Relaxed surfaces of NaGaSe2 (I4/mcm)

Miller indices refer to the conventional cell with roughly a = 7.5 Å, c = 6.3 Å. A slab's termination, or an adsorbate's site, needn't be the most stable one. Unless it was free, the lattice is the bulk crystal's, which may come from another functional.

A (110) slab (12 Ga, 12 Na and 24 Se atoms), relaxed in r2SCAN+rVV10:
48
Lattice="6.3564 0 0 0 10.6666 0 0 0 30.8199" pbc="T T F"
Na 1.589 0 7.951
Na 1.589 5.333 7.951
Se 0.192 2.667 8.173
Se 2.986 8 8.173
Ga 4.886 2.667 9.967
Ga 4.648 8 9.967
Se 3.276 0.853 10.09
Ga 1.684 2.667 10.12
Se 3.276 4.48 10.09
Se 6.258 6.187 10.09
Ga 1.494 8 10.12
Se 6.258 9.813 10.09
Se 0.033 2.667 11.879
Se 3.145 8 11.879
Na 1.589 0 12.747
Na 4.767 0 12.748
Na 1.589 5.333 12.747
Na 4.767 5.333 12.748
Se 3.191 2.667 13.574
Se 6.344 8 13.574
Se 0.009 0.834 15.41
Ga 1.603 2.667 15.41
Ga 4.776 2.667 15.41
Se 0.009 4.5 15.41
Se 3.17 6.167 15.41
Ga 1.575 8 15.41
Ga 4.759 8 15.41
Se 3.17 9.833 15.41
Se 3.191 2.667 17.246
Se 6.344 8 17.246
Na 1.589 0 18.073
Na 4.767 0 18.072
Na 1.589 5.333 18.073
Na 4.767 5.333 18.072
Se 0.033 2.667 18.941
Se 3.145 8 18.941
Se 3.276 0.853 20.73
Ga 1.684 2.667 20.7
Se 3.276 4.48 20.73
Se 6.258 6.187 20.73
Ga 1.494 8 20.7
Se 6.258 9.813 20.73
Ga 4.886 2.667 20.853
Ga 4.648 8 20.853
Se 0.192 2.667 22.647
Se 2.986 8 22.647
Na 1.589 0 22.869
Na 1.589 5.333 22.869

A (110) slab (6 Ga, 6 Na and 12 Se atoms), relaxed in r2SCAN+rVV10 with the first 11 atoms held:
24
Lattice="6.2085 0 0 -2.9545 5.4604 0 0 0 29.989" pbc="T T F"
Se 3.918 1.365 11.912
Na 0.813 1.365 12.743
Na 2.44 4.095 12.743
Se -0.664 4.095 13.574
Ga 3.104 0 15.41
Se 5.495 0.425 15.41
Se 2.341 2.305 15.41
Ga -1.477 2.73 15.41
Se -0.664 4.095 17.246
Na 0.813 1.365 18.077
Na 2.44 4.095 18.077
Na 0.813 1.365 7.796
Na 2.44 4.095 7.796
Se 3.918 1.365 8.084
Ga 3.119 0.025 10.077
Ga 4.716 2.705 10.077
Se 0.911 3.157 10.057
Se -2.239 5.034 10.057
Se 3.918 1.365 18.805
Se 0.895 3.166 20.632
Se -2.223 5.024 20.632
Ga 3.109 0.008 20.703
Ga 4.726 2.722 20.703
Se 3.918 1.365 22.478

A (100) slab (6 Ga, 6 Na and 12 Se atoms), relaxed in r2SCAN+rVV10:
24
Lattice="6.3564 0 0 0 7.5424 0 0 0 24.9585" pbc="T T F"
Se 3.178 1.396 7.319
Se 0 6.146 7.319
Ga 1.589 0 8.496
Ga 4.767 0 8.496
Na 1.589 3.771 8.9
Na 4.767 3.771 8.9
Se 0 1.314 9.823
Se 3.178 6.228 9.823
Se 3.178 2.432 11.222
Se 0 5.11 11.222
Na 1.589 0 12.479
Na 4.767 0 12.479
Ga 1.589 3.771 12.479
Ga 4.767 3.771 12.479
Se 0 2.432 13.736
Se 3.178 5.11 13.736
Se 3.178 1.314 15.136
Se 0 6.228 15.136
Na 1.589 3.771 16.058
Na 4.767 3.771 16.058
Ga 1.589 0 16.462
Ga 4.767 0 16.462
Se 0 1.396 17.64
Se 3.178 6.146 17.64
